Relaxed point defects in CuLiSe2Sr4F6 (P-4m2)

Each is one defect in a periodic cell, named by the atoms that it adds and removes. Nearby atoms may have rearranged, and its site needn't be the most stable one. Unless it was free, the lattice is the bulk crystal's, which may come from another functional.

Li in place of one Se atom (Cu8F48Li9Se15Sr32, charge -2, atomic moments summing to 0.3 μB), loosely relaxed in r2SCAN:
112
Lattice="8.1682 8.1682 0 -8.1682 8.1682 0 0 0 14.6677" pbc="T T T"
Li -1.996 6.103 0.001
Li -2.066 10.211 0.001
Li 2.059 10.21 0.002
Li -1.995 14.318 0
Cu 0.01 0.154 0.259
Cu -0.003 3.932 0.262
Se -4.086 6.126 1.448
Se 4.083 6.126 1.448
Se -4.161 10.21 1.439
Se 4.15 10.21 1.439
Se -0.001 6.319 1.523
Se -0.004 10.21 1.482
Se -0.001 14.103 1.525
Li 0.012 2.042 1.606
Sr -1.985 4.11 2.999
Sr 1.977 4.123 2.99
Sr -6.189 8.131 2.99
Sr 6.183 8.144 2.998
Sr -2.058 8.187 2.99
Sr 2.052 8.191 2.991
Sr -2.058 12.234 2.99
Sr 2.052 12.23 2.991
F -4.083 4.087 4.436
F 4.072 4.09 4.431
F -4.096 8.163 4.431
F 4.086 8.166 4.435
F -2.051 10.211 4.447
F -0.001 4.154 4.52
F -2.043 6.165 4.46
F 2.039 6.166 4.458
F -0.003 8.197 4.46
F -6.111 10.211 4.455
F 2.045 10.21 4.452
F 6.095 10.21 4.486
F -0.004 12.225 4.461
F -2.043 14.256 4.46
F 2.038 14.256 4.458
F -0.001 16.268 4.519
Sr -0.004 2.042 5.831
Sr -4.086 6.126 5.869
Sr 4.082 6.128 5.869
Sr -0.002 6.155 5.895
Sr -4.1 10.21 5.856
Sr -0.003 10.21 5.877
Sr 4.09 10.211 5.87
Sr -0.002 14.267 5.895
F -2.038 2.043 7.34
F 2.036 2.043 7.327
F -4.081 4.083 7.327
F -0.001 4.089 7.347
F 4.078 4.082 7.319
F -6.124 6.122 7.333
F -2.048 6.13 7.334
F 2.045 6.131 7.333
F 6.121 6.124 7.333
F -4.09 8.172 7.32
F 0 8.185 7.347
F 4.088 8.17 7.327
F -2.049 10.211 7.32
F 2.041 10.211 7.326
F 0 12.236 7.347
F -0.001 16.334 7.348
Sr -2.031 4.076 8.801
Sr 2.032 4.078 8.797
Sr -6.137 8.176 8.797
Sr -2.042 8.173 8.781
Sr 2.043 8.174 8.786
Sr 6.137 8.178 8.8
Sr -2.042 12.249 8.781
Sr 2.043 12.248 8.786
F 0.001 0.008 10.24
F -2.031 2.043 10.224
F 2.035 2.043 10.214
F 0.001 4.078 10.238
F -2.03 6.14 10.186
F 2.034 6.14 10.185
F -4.069 8.176 10.182
F 0 8.173 10.226
F 4.073 8.178 10.19
F -2.036 10.211 10.207
F 2.039 10.211 10.211
F -4.068 12.246 10.182
F 0 12.249 10.225
F 4.072 12.244 10.191
F -2.03 14.283 10.186
F 2.034 14.282 10.185
Sr -4.081 6.126 11.636
Sr 4.088 6.127 11.635
Sr 0.002 6.114 11.658
Sr -4.098 10.212 11.66
Sr 0.001 10.211 11.663
Sr 4.101 10.211 11.665
Sr 0.002 14.306 11.658
Sr 0.004 2.045 11.77
Se -2.097 4.142 13.104
Se 2.107 4.145 13.089
Se -6.061 8.108 13.088
Se 6.071 8.112 13.102
Se -2.032 8.18 13.174
Se 2.034 8.18 13.175
Se -2.032 12.242 13.174
Se 2.035 12.241 13.175
Li -1.852 2.041 14.62
Li 1.87 2.045 14.592
Cu -4.066 4.083 14.626
Cu 4.063 4.083 14.625
Cu -4.106 8.171 14.626
Cu -0.001 8.214 14.635
Cu 4.103 8.17 14.626
Cu 0 12.208 14.636
Li 1.995 6.099 14.665
Li 1.995 14.321 14.665

Sr in place of one F atom (Cu8F47Li8Se16Sr33, charge +1), relaxed in r2SCAN:
112
Lattice="8.1682 8.1682 0 -8.1682 8.1682 0 0 0 14.6677" pbc="T T T"
Se 0.007 2.062 1.439
Se 4.096 6.121 1.441
Se 4.095 10.214 1.442
Se 0.008 14.271 1.441
Se -4.067 6.124 1.458
Se 0.007 6.136 1.45
Se -4.066 10.211 1.458
Se 0.007 10.2 1.45
Sr 6.143 8.168 2.623
Sr 2.065 4.101 2.908
Sr 2.066 12.234 2.909
Sr -2.035 4.095 2.989
Sr -6.127 8.167 3.046
Sr -2.045 8.167 2.98
Sr 2.055 8.167 2.98
Sr -2.034 12.24 2.989
F 2.137 2.144 4.398
F -4.075 4.101 4.403
F 0.029 4.14 4.379
F -2.032 6.128 4.432
F 2.028 6.131 4.416
F -4.061 8.167 4.436
F 0.013 8.167 4.412
F -2.032 10.207 4.432
F 2.028 10.204 4.416
F -4.075 12.234 4.403
F 0.029 12.195 4.379
F 2.138 14.19 4.399
F 6.098 6.117 4.535
F 4.178 8.168 4.485
F 6.099 10.217 4.534
Sr 0.225 2.231 5.829
Sr 6.22 8.167 5.85
Sr 0.226 14.104 5.828
Sr 3.925 5.954 5.876
Sr -4.045 6.155 5.873
Sr -0.022 6.154 5.868
Sr -4.045 10.18 5.873
Sr -0.022 10.181 5.868
Sr 3.925 10.38 5.876
F -2.033 6.125 7.332
F 2.02 6.12 7.35
F 6.126 6.192 7.307
F -4.073 8.167 7.344
F 0.009 8.168 7.329
F 4.14 8.167 7.308
F 6.126 10.143 7.306
F -2.032 10.21 7.332
F 2.02 10.216 7.35
F -4.085 4.109 7.353
F 0.01 4.13 7.362
F -6.083 6.109 7.356
F 8.061 8.168 7.437
F -6.083 10.226 7.356
F -4.085 12.226 7.354
F 0.01 12.205 7.362
Sr -2.033 4.092 8.801
Sr 2.042 4.081 8.844
Sr -6.122 8.167 8.796
Sr -2.037 8.167 8.795
Sr 2.033 8.168 8.806
Sr -2.032 12.243 8.801
Sr 2.043 12.254 8.844
Sr 6.124 8.168 9.077
F -4.076 4.082 10.236
F 0 4.08 10.247
F -6.128 6.132 10.231
F -2.037 6.124 10.21
F 2.05 6.131 10.227
F -4.084 8.167 10.225
F 0.008 8.167 10.226
F -6.128 10.203 10.231
F -2.037 10.211 10.21
F 2.05 10.205 10.227
F -4.076 12.253 10.236
F 0.001 12.255 10.247
F -2.041 2.076 10.269
F -8.14 8.167 10.309
F 4.049 8.167 10.285
F -2.041 14.26 10.269
Sr -4.073 6.136 11.649
Sr -4.073 10.199 11.649
Sr 0.031 2.064 11.7
Sr -0.004 6.134 11.651
Sr 4.064 6.097 11.696
Sr -0.004 10.201 11.652
Sr 4.064 10.238 11.696
Sr 0.031 14.271 11.7
Se -2.039 4.104 13.172
Se 2.052 4.086 13.189
Se -6.104 8.167 13.195
Se -2.037 8.168 13.179
Se 2.041 8.168 13.184
Se 6.137 8.167 13.195
Se -2.039 12.231 13.171
Se 2.053 12.248 13.189
Li -2.029 2.09 14.617
Cu -4.068 4.108 14.649
Cu -0.002 4.097 14.642
Li 2.036 6.131 14.647
Cu -8.132 8.167 14.629
Cu -0.001 8.168 14.645
Cu 4.073 8.168 14.617
Li 2.036 10.205 14.648
Cu -4.068 12.227 14.649
Cu -0.002 12.238 14.642
Li -2.029 14.245 14.618
Li -6.102 6.13 14.66
Li -2.037 6.134 14.652
Cu -4.071 8.168 14.661
Li -6.102 10.205 14.66
Li -2.037 10.201 14.652

Sr in place of one F atom (Cu8F47Li8Se16Sr33, charge +3), loosely relaxed in r2SCAN:
112
Lattice="8.1682 8.1682 0 -8.1682 8.1682 0 0 0 14.6677" pbc="T T T"
Cu -0.021 4.098 0.002
Li -6.139 6.159 0.005
Li -6.139 10.177 0.006
Cu -0.021 12.238 0.002
Se 4.065 6.117 1.428
Se 4.066 10.217 1.429
Se -0.023 2.012 1.512
Se -4.097 6.147 1.459
Se -0.024 6.131 1.459
Se -4.096 10.187 1.459
Se -0.024 10.205 1.459
Se -0.023 14.324 1.511
Sr 6.017 8.166 2.55
Sr 2.045 4.099 2.87
Sr 1.973 8.168 2.931
Sr 2.044 12.238 2.87
Sr -2.063 4.139 2.959
Sr -6.081 8.167 3.03
Sr -2.063 8.167 2.981
Sr -2.062 12.199 2.959
F 0.008 4.199 4.342
F 0.007 12.138 4.341
F -4.105 4.104 4.392
F 4.065 4.064 4.392
F -6.059 6.066 4.387
F -2.067 6.132 4.446
F 1.99 6.137 4.388
F -0.018 8.168 4.407
F -2.066 10.203 4.444
F 1.987 10.2 4.387
F -6.056 10.269 4.386
F -4.087 8.167 4.46
F 4.158 8.169 4.462
F -2.006 2.013 4.566
F -2.006 14.328 4.562
F -7.959 8.168 5.096
Sr 0.231 2.379 5.806
Sr 3.858 5.964 5.801
Sr 3.854 10.373 5.8
Sr 0.227 13.957 5.806
Sr -4.051 6.151 5.893
Sr -0.055 6.195 5.871
Sr 6.133 8.168 5.853
Sr -0.055 10.143 5.871
Sr -4.049 10.184 5.891
F -4.026 4.028 7.335
F 2.03 6.14 7.329
F 0 8.168 7.346
F 4.218 8.172 7.31
F 2.028 10.198 7.329
F -4.028 12.306 7.336
F -1.557 1.699 7.444
F 0.022 4.18 7.354
F -2.052 6.12 7.353
F -6.143 6.168 7.364
F -4.063 8.168 7.359
F -6.137 10.172 7.365
F -2.052 10.216 7.353
F 0.021 12.157 7.354
F -1.572 14.629 7.44
Sr -2.007 4.103 8.844
Sr -2.019 8.168 8.821
Sr 2.01 8.169 8.827
Sr -2.007 12.232 8.844
Sr 2.062 4.09 8.854
Sr -5.992 8.168 8.892
Sr 2.062 12.247 8.852
Sr 6.027 8.167 9.209
F -4.072 4.09 10.245
F 0.02 4.074 10.247
F -6.093 6.124 10.246
F -2.03 6.114 10.229
F 2.043 6.119 10.231
F -8.12 8.167 10.151
F 0.01 8.168 10.243
F -6.093 10.211 10.246
F -2.03 10.222 10.229
F 2.043 10.219 10.231
F -4.071 12.246 10.246
F 0.02 12.262 10.247
F -2.074 2.1 10.315
F -4.039 8.168 10.278
F -2.073 14.235 10.315
F 3.978 8.168 10.351
Sr 0.036 2.063 11.685
Sr -4.056 6.121 11.698
Sr -0.005 6.134 11.671
Sr 4.029 6.074 11.738
Sr -4.056 10.214 11.698
Sr -0.005 10.203 11.671
Sr 4.029 10.263 11.739
Sr 0.037 14.272 11.685
Se -2.036 4.1 13.217
Se 2.021 4.065 13.241
Se -6.142 8.168 13.187
Se -2.045 8.167 13.186
Se 2.013 8.168 13.207
Se 6.127 8.167 13.191
Se -2.036 12.234 13.216
Se 2.021 12.271 13.241
Li -2.033 2.083 14.617
Cu -4.083 4.128 14.638
Li 1.995 6.132 14.649
Cu -8.157 8.168 14.624
Cu -4.087 8.167 14.63
Cu -0.028 8.168 14.649
Cu 4.042 8.168 14.593
Li 1.995 10.204 14.649
Cu -4.083 12.206 14.638
Li -2.034 14.252 14.616
Li -2.052 6.151 14.659
Li -2.052 10.184 14.658

Sr in place of one F atom (Cu8F47Li8Se16Sr33, charge +2, atomic moments summing to 0.2 μB), relaxed in r2SCAN:
112
Lattice="8.1682 8.1682 0 -8.1682 8.1682 0 0 0 14.6677" pbc="T T T"
Se 4.086 6.114 1.444
Se 4.086 10.22 1.444
Se 0.008 2.04 1.472
Se -4.066 6.126 1.459
Se 0.009 6.129 1.468
Se -4.066 10.21 1.459
Se 0.009 10.205 1.468
Se 0.008 14.295 1.471
Sr 6.072 8.167 2.572
Sr 2.054 4.085 2.917
Sr 2.054 12.25 2.917
Sr -2.034 4.109 2.978
Sr -6.053 8.168 2.952
Sr -2.033 8.168 2.978
Sr 2.036 8.167 2.975
Sr -2.033 12.226 2.978
F -4.086 4.116 4.398
F 0.022 4.131 4.397
F -6.086 6.111 4.41
F -2.033 6.128 4.431
F 2.021 6.12 4.412
F -4.067 8.168 4.419
F 0.012 8.167 4.413
F -6.086 10.225 4.411
F -2.033 10.208 4.431
F 2.021 10.215 4.412
F -4.086 12.219 4.398
F 0.023 12.204 4.397
F 6.147 6.174 4.499
F 4.168 8.167 4.467
F 6.147 10.161 4.499
Sr 6.162 8.167 5.849
Sr 0.204 2.271 5.879
Sr 3.909 5.938 5.864
Sr -4.043 6.16 5.871
Sr -0.025 6.167 5.872
Sr -4.043 10.175 5.871
Sr -0.025 10.168 5.872
Sr 3.909 10.397 5.864
Sr 0.204 14.064 5.879
F -4.082 4.109 7.349
F -2.037 6.126 7.332
F 2.028 6.121 7.348
F 6.145 6.195 7.288
F -4.082 8.168 7.333
F 0.011 8.168 7.335
F 4.17 8.167 7.276
F 8.111 8.168 7.283
F 6.144 10.14 7.288
F -2.037 10.209 7.332
F 2.028 10.214 7.348
F -4.082 12.226 7.349
F 0.015 4.135 7.364
F -6.088 6.109 7.355
F -6.088 10.227 7.355
F 0.015 12.2 7.364
Sr -2.036 4.106 8.817
Sr -6.1 8.168 8.811
Sr -2.036 8.167 8.802
Sr 2.032 8.168 8.814
Sr -2.036 12.229 8.817
Sr 2.053 4.087 8.861
Sr 2.053 12.248 8.861
Sr 6.129 8.168 9.077
F 0.002 4.081 10.249
F -6.123 6.132 10.235
F -2.037 6.126 10.222
F 2.055 6.134 10.237
F -4.081 8.167 10.233
F 0.009 8.167 10.23
F -6.123 10.203 10.235
F -2.037 10.208 10.222
F 2.055 10.201 10.237
F 0.002 12.254 10.249
F -2.038 2.072 10.264
F -4.071 4.081 10.25
F -8.134 8.167 10.273
F 4.062 8.168 10.278
F -4.071 12.254 10.25
F -2.038 14.264 10.264
Sr 0.033 2.065 11.697
Sr -4.07 6.136 11.66
Sr -0.002 6.135 11.656
Sr 4.067 6.1 11.704
Sr -4.07 10.199 11.66
Sr -0.002 10.2 11.656
Sr 4.067 10.235 11.704
Sr 0.033 14.27 11.697
Se -2.029 4.101 13.191
Se 2.047 4.079 13.204
Se -6.108 8.167 13.202
Se -2.033 8.168 13.188
Se 2.036 8.167 13.19
Se 6.136 8.168 13.214
Se -2.029 12.234 13.191
Se 2.047 12.254 13.203
Li -2.028 2.09 14.622
Cu -4.069 4.11 14.631
Li 2.028 6.129 14.649
Cu -8.134 8.167 14.624
Cu -4.064 8.168 14.649
Cu 4.059 8.167 14.61
Li 2.028 10.205 14.649
Cu -4.069 12.225 14.631
Li -2.028 14.244 14.622
Cu 0.003 4.099 14.652
Li -6.106 6.13 14.657
Li -2.028 6.137 14.656
Cu 0.001 8.167 14.652
Li -6.106 10.205 14.658
Li -2.028 10.198 14.656
Cu 0.003 12.235 14.652

Sr in place of one Se atom (Cu8F48Li8Se15Sr33, charge +2), loosely relaxed in r2SCAN:
112
Lattice="8.1682 8.1682 0 -8.1682 8.1682 0 0 0 14.6677" pbc="T T T"
Cu -0.001 8.149 0.014
Li -2.072 10.21 0.004
Li 2.07 10.211 0.005
Cu -0.001 12.271 0.015
Cu -0.001 0.154 0.085
Cu -0.001 3.933 0.085
Se -4.085 6.127 1.385
Se 4.083 6.125 1.383
Se 0 6.065 1.474
Se -4.178 10.211 1.488
Se -0.001 10.209 1.463
Se 4.177 10.211 1.487
Se 0 14.356 1.472
Sr 0.004 2.043 2.663
Sr -2.275 4.339 2.993
Sr 2.276 4.342 2.994
Sr -5.893 7.912 2.994
Sr 5.893 7.915 2.993
Sr -2.013 8.212 3.014
Sr 2.013 8.213 3.014
Sr -2.011 12.21 3.013
Sr 2.01 12.21 3.012
F 0.001 0.105 4.179
F -1.903 2.044 4.167
F 1.907 2.043 4.173
F 0.001 3.981 4.181
F -0.001 8.177 4.433
F -2.04 10.211 4.45
F 2.039 10.212 4.45
F -0.001 12.246 4.435
F -2.06 6.181 4.494
F 2.059 6.183 4.494
F -4.047 8.154 4.487
F 4.047 8.156 4.486
F -4.045 12.268 4.486
F 4.046 12.266 4.485
F -2.059 14.24 4.493
F 2.059 14.238 4.494
Sr -0.001 6.157 5.902
Sr -4.06 10.211 5.901
Sr 0 10.211 5.912
Sr 4.057 10.211 5.903
Sr 0 14.267 5.901
Sr -0.001 2.042 5.995
Sr -4.085 6.126 5.99
Sr 4.084 6.128 5.99
F 0 0.001 7.276
F -2.043 2.043 7.271
F 2.042 2.043 7.272
F 0 4.085 7.275
F -0.001 8.165 7.333
F -2.051 10.211 7.33
F 2.049 10.211 7.331
F -0.001 12.258 7.332
F -2.026 6.123 7.353
F 2.025 6.123 7.353
F -4.089 8.185 7.355
F 4.088 8.186 7.355
F -4.089 12.237 7.354
F 4.087 12.237 7.355
F -2.025 14.299 7.352
F 2.024 14.299 7.352
Sr -2.047 4.09 8.806
Sr 2.046 4.09 8.807
Sr -6.123 8.163 8.807
Sr -2.038 8.174 8.809
Sr 2.037 8.175 8.809
Sr 6.122 8.164 8.806
Sr -2.038 12.248 8.808
Sr 2.037 12.247 8.809
F -0.001 0.002 10.209
F -2.038 2.043 10.199
F 2.036 2.042 10.199
F -4.083 4.085 10.236
F -0.001 4.082 10.208
F 4.082 4.085 10.236
F -6.125 6.127 10.222
F -2.045 6.126 10.222
F 2.043 6.127 10.222
F 6.124 6.127 10.222
F -4.087 8.167 10.235
F -0.001 8.173 10.241
F 4.086 8.168 10.235
F -2.044 10.211 10.229
F 2.042 10.211 10.23
F -0.001 12.249 10.24
Sr -0.001 2.043 11.649
Sr -4.086 6.126 11.644
Sr -0.001 6.125 11.63
Sr 4.084 6.128 11.644
Sr -4.094 10.209 11.639
Sr 4.092 10.211 11.639
Sr 0 14.295 11.631
Sr -0.001 10.211 11.659
Se -2.015 4.094 13.189
Se 2.014 4.094 13.191
Se -6.154 8.159 13.19
Se -2.039 8.174 13.225
Se 2.037 8.175 13.225
Se 6.152 8.16 13.189
Se -2.04 12.246 13.225
Se 2.037 12.246 13.222
Li -2.004 2.042 14.569
Li 2.003 2.042 14.568
Li -2.006 6.122 14.622
Li 2.004 6.122 14.621
Cu -4.099 8.212 14.6
Cu 4.097 8.213 14.599
Cu -4.099 12.207 14.599
Cu 4.096 12.207 14.598
Li -2.005 14.299 14.62
Li 2.005 14.298 14.62

Sr in place of one Se atom (Cu8F48Li8Se15Sr33, charge +4), relaxed in r2SCAN:
112
Lattice="8.1682 8.1682 0 -8.1682 8.1682 0 0 0 14.6677" pbc="T T T"
Se -4.084 6.126 1.42
Se 4.084 6.129 1.419
Se 0.001 6.067 1.518
Se -4.235 10.211 1.505
Se -0.004 10.211 1.456
Se 4.223 10.211 1.503
Se 0 14.357 1.518
Sr 0.014 2.04 2.396
Sr -2.309 4.363 3.06
Sr 2.313 4.368 3.065
Sr -5.853 7.884 3.066
Sr 5.859 7.89 3.061
Sr -2.012 8.214 3.054
Sr 2.012 8.216 3.053
Sr -2.011 12.208 3.054
Sr 2.011 12.206 3.053
F 0.005 0.175 3.971
F -1.825 2.042 3.993
F 1.841 2.041 4.014
F 0.005 3.908 3.966
F 0 8.18 4.433
F 0 12.242 4.434
F -2.049 6.187 4.525
F 2.051 6.193 4.527
F -4.03 8.16 4.522
F 4.035 8.165 4.52
F -2.039 10.211 4.451
F 2.036 10.211 4.453
F -4.03 12.261 4.521
F 4.035 12.256 4.519
F -2.049 14.234 4.525
F 2.051 14.228 4.528
Sr 0.001 2.042 5.905
Sr 0 6.198 5.942
Sr -4.026 10.211 5.942
Sr -0.002 10.211 5.934
Sr 4.019 10.211 5.946
Sr 0 14.225 5.941
Sr -4.083 6.124 6.027
Sr 4.085 6.128 6.028
F 0 0.01 7.209
F -2.03 2.042 7.214
F 2.029 2.043 7.218
F 0 4.076 7.208
F -2.021 6.126 7.373
F 2.021 6.127 7.373
F -4.088 8.187 7.374
F -0.001 8.175 7.354
F 4.085 8.189 7.376
F -2.042 10.211 7.352
F 2.038 10.211 7.353
F -4.088 12.234 7.374
F -0.001 12.248 7.354
F 4.085 12.233 7.376
F -2.021 14.296 7.373
F 2.022 14.295 7.373
Sr -2.038 4.081 8.78
Sr 2.036 4.082 8.78
Sr -6.132 8.171 8.78
Sr -2.04 8.175 8.814
Sr 2.037 8.175 8.815
Sr 6.13 8.172 8.779
Sr -2.04 12.247 8.813
Sr 2.037 12.247 8.815
F -0.001 0.001 10.204
F -2.043 2.043 10.198
F 2.041 2.043 10.198
F -4.069 4.087 10.249
F -0.001 4.084 10.204
F 4.067 4.088 10.248
F -6.123 6.14 10.235
F -2.048 6.113 10.234
F 2.045 6.113 10.235
F 6.12 6.141 10.234
F -4.102 8.165 10.248
F -0.002 8.181 10.248
F 4.1 8.166 10.248
F -2.036 10.211 10.237
F 2.034 10.211 10.238
F -0.002 12.241 10.248
Sr -0.001 2.043 11.581
Sr -4.085 6.126 11.614
Sr -0.002 6.15 11.575
Sr 4.083 6.127 11.613
Sr -4.062 10.21 11.579
Sr -0.002 10.211 11.643
Sr 4.06 10.211 11.581
Sr -0.002 14.272 11.575
Se -2.007 4.077 13.246
Se 2.003 4.077 13.244
Se -6.165 8.176 13.244
Se -2.051 8.172 13.219
Se 2.046 8.172 13.219
Se 6.162 8.176 13.245
Se -2.051 12.251 13.219
Se 2.045 12.251 13.218
Li -5.844 10.211 14.419
Li 5.843 10.211 14.426
Cu -0.002 4.387 14.503
Cu -0.001 16.036 14.502
Cu -4.06 8.174 14.618
Cu -0.002 8.174 14.634
Cu 4.055 8.177 14.617
Cu -4.06 12.249 14.619
Cu -0.002 12.246 14.634
Cu 4.054 12.246 14.617
Li -2.049 6.17 14.656
Li 2.048 6.171 14.655
Li -2.081 10.211 14.665
Li 2.073 10.211 14.664
Li -2.049 14.252 14.656
Li 2.047 14.252 14.656

Sr in place of one Se atom (Cu8F48Li8Se15Sr33, charge +3, atomic moments summing to 0.3 μB), loosely relaxed in r2SCAN:
112
Lattice="8.1682 8.1682 0 -8.1682 8.1682 0 0 0 14.6677" pbc="T T T"
Se -4.084 6.127 1.387
Se 4.083 6.127 1.387
Se -0.003 10.21 1.445
Se 0.001 6.058 1.484
Se -4.226 10.211 1.478
Se 4.216 10.211 1.475
Se 0 14.363 1.483
Sr 0.01 2.043 2.571
Sr -2.29 4.35 3.022
Sr 2.291 4.354 3.024
Sr -5.876 7.899 3.024
Sr 5.878 7.903 3.022
Sr -2.011 8.216 3.021
Sr 2.011 8.219 3.021
Sr -2.008 12.206 3.02
Sr 2.009 12.204 3.02
F 0.003 0.133 4.082
F -1.872 2.043 4.093
F 1.883 2.042 4.107
F 0.003 3.952 4.083
F -0.001 8.18 4.423
F -2.04 10.212 4.441
F 2.038 10.212 4.443
F -0.001 12.243 4.424
F -2.056 6.188 4.501
F 2.056 6.191 4.501
F -4.037 8.155 4.495
F 4.039 8.159 4.494
F -4.036 12.267 4.494
F 4.039 12.263 4.493
F -2.056 14.234 4.501
F 2.056 14.231 4.502
Sr 0 6.177 5.916
Sr -4.044 10.211 5.916
Sr -0.001 10.211 5.915
Sr 4.04 10.211 5.919
Sr 0 14.246 5.916
Sr 0 2.042 5.96
Sr -4.084 6.125 6.008
Sr 4.085 6.128 6.008
F 0 0.002 7.248
F -2.039 2.043 7.249
F 0 4.084 7.248
F 2.038 2.043 7.253
F -0.001 8.17 7.339
F -2.045 10.211 7.337
F 2.043 10.211 7.338
F -0.001 12.252 7.339
F -2.024 6.126 7.361
F 2.023 6.127 7.361
F -4.087 8.186 7.362
F 4.085 8.187 7.364
F -4.086 12.235 7.363
F 4.085 12.234 7.364
F -2.023 14.295 7.361
F 2.023 14.295 7.361
Sr -2.047 4.089 8.797
Sr 2.045 4.09 8.798
Sr -6.123 8.163 8.797
Sr -2.039 8.176 8.813
Sr 2.037 8.176 8.814
Sr 6.122 8.164 8.797
Sr -2.039 12.246 8.813
Sr 2.037 12.246 8.813
F -0.001 0 10.207
F -2.042 2.043 10.198
F 2.04 2.043 10.199
F -4.078 4.086 10.246
F -0.001 4.085 10.206
F 4.076 4.086 10.245
F -6.124 6.13 10.23
F -2.047 6.122 10.23
F 2.044 6.123 10.23
F 6.122 6.131 10.23
F -4.092 8.167 10.244
F -0.001 8.177 10.245
F 4.091 8.167 10.245
F -2.041 10.211 10.234
F 2.039 10.211 10.235
F -0.001 12.244 10.243
Sr -0.002 2.043 11.608
Sr -4.086 6.127 11.63
Sr -0.001 6.14 11.607
Sr 4.083 6.127 11.63
Sr -4.078 10.21 11.616
Sr -0.001 10.212 11.65
Sr 4.075 10.21 11.617
Sr -0.001 14.28 11.606
Se -2.013 4.088 13.202
Se 2.011 4.087 13.201
Se -6.158 8.166 13.201
Se -2.046 8.175 13.22
Se 2.042 8.176 13.218
Se 6.157 8.167 13.2
Se -2.046 12.247 13.223
Se 2.042 12.246 13.22
Li -6.084 10.21 14.509
Li 6.083 10.211 14.513
Cu -0.001 4.185 14.587
Li -2.026 6.145 14.627
Li 2.025 6.145 14.626
Cu -4.086 8.203 14.601
Cu 4.082 8.203 14.599
Cu -4.086 12.217 14.601
Cu 4.082 12.217 14.6
Li -2.025 14.279 14.627
Li 2.025 14.277 14.627
Cu -0.001 16.239 14.588
Cu -0.002 8.161 14.653
Li -2.081 10.21 14.665
Li 2.075 10.21 14.663
Cu -0.001 12.258 14.654

Sr in place of one Se atom (Cu8F48Li8Se15Sr33, charge +1, atomic moments summing to 0.4 μB), loosely relaxed in r2SCAN:
112
Lattice="8.1682 8.1682 0 -8.1682 8.1682 0 0 0 14.6677" pbc="T T T"
Li -2.072 10.21 0.002
Li 2.07 10.211 0.001
Cu -0.001 0.165 0.278
Cu -0.001 3.921 0.278
Se -4.085 6.128 1.374
Se 4.085 6.128 1.374
Se -0.001 6.218 1.5
Se -4.182 10.212 1.48
Se -0.001 10.21 1.475
Se 4.18 10.211 1.48
Se -0.001 14.203 1.499
Sr 0.001 2.046 2.703
Sr -2.226 4.357 2.945
Sr 2.225 4.358 2.945
Sr -5.941 7.893 2.945
Sr 5.94 7.894 2.944
Sr -2.017 8.219 2.997
Sr 2.017 8.219 2.997
Sr -2.015 12.203 2.996
Sr 2.015 12.202 2.996
F 0 0.059 4.242
F -1.91 2.042 4.207
F 1.911 2.042 4.21
F 0 4.027 4.245
F -0.001 8.194 4.444
F -0.001 12.229 4.445
F -4.096 4.098 4.454
F 4.096 4.098 4.455
F -2.061 6.195 4.48
F 2.061 6.196 4.481
F -4.073 8.155 4.456
F 4.072 8.156 4.456
F -2.047 10.211 4.45
F 2.046 10.211 4.45
F -2.061 14.226 4.481
F 2.061 14.225 4.481
Sr 0 6.154 5.881
Sr -4.083 10.211 5.872
Sr 0 10.211 5.914
Sr 4.082 10.211 5.872
Sr 0 14.27 5.881
Sr -0.001 2.043 6.001
Sr -4.085 6.126 5.958
Sr 4.084 6.127 5.958
F -2.042 2.043 7.286
F 2.041 2.043 7.286
F -0.001 4.089 7.29
F -2.029 6.123 7.344
F 2.029 6.123 7.344
F -4.093 8.183 7.341
F 0 8.163 7.336
F 4.092 8.184 7.34
F -2.062 10.211 7.321
F 2.061 10.211 7.32
F -4.093 12.238 7.341
F 4.092 12.238 7.341
F -0.001 12.259 7.335
F -2.029 14.299 7.344
F 2.028 14.299 7.344
F -0.001 16.334 7.291
Sr -2.047 4.092 8.811
Sr 2.046 4.092 8.812
Sr -6.123 8.161 8.811
Sr -2.041 8.177 8.803
Sr 2.041 8.177 8.803
Sr 6.121 8.162 8.811
Sr -2.042 12.245 8.804
Sr 2.041 12.245 8.803
F -0.001 0.003 10.214
F -2.034 2.043 10.207
F 2.033 2.043 10.207
F -4.082 4.086 10.234
F -0.001 4.082 10.214
F 4.081 4.087 10.234
F -6.122 6.122 10.22
F -2.047 6.131 10.22
F 2.046 6.131 10.22
F 6.121 6.123 10.22
F -4.087 8.167 10.234
F -0.001 8.17 10.235
F 4.086 8.167 10.234
F -2.051 10.211 10.224
F 2.05 10.211 10.224
F -0.001 12.251 10.234
Sr 0 6.122 11.642
Sr 0 10.212 11.649
Sr -0.001 14.299 11.642
Sr -0.001 2.043 11.68
Sr -4.085 6.127 11.667
Sr 4.083 6.127 11.667
Sr -4.105 10.211 11.659
Sr 4.104 10.211 11.659
Se -2.006 4.106 13.192
Se 2.005 4.105 13.191
Se -6.164 8.147 13.191
Se 6.162 8.146 13.191
Se -2.042 8.19 13.189
Se 2.041 8.19 13.189
Se -2.042 12.231 13.189
Se 2.041 12.232 13.189
Li -1.909 2.043 14.625
Li 1.908 2.043 14.624
Li -1.983 6.141 14.62
Li 1.982 6.141 14.62
Cu -4.108 8.217 14.584
Cu 4.106 8.217 14.583
Cu -4.107 12.204 14.584
Cu 4.106 12.204 14.584
Li -1.983 14.28 14.619
Li 1.982 14.281 14.62
Cu -0.001 8.193 14.651
Cu -0.001 12.226 14.651
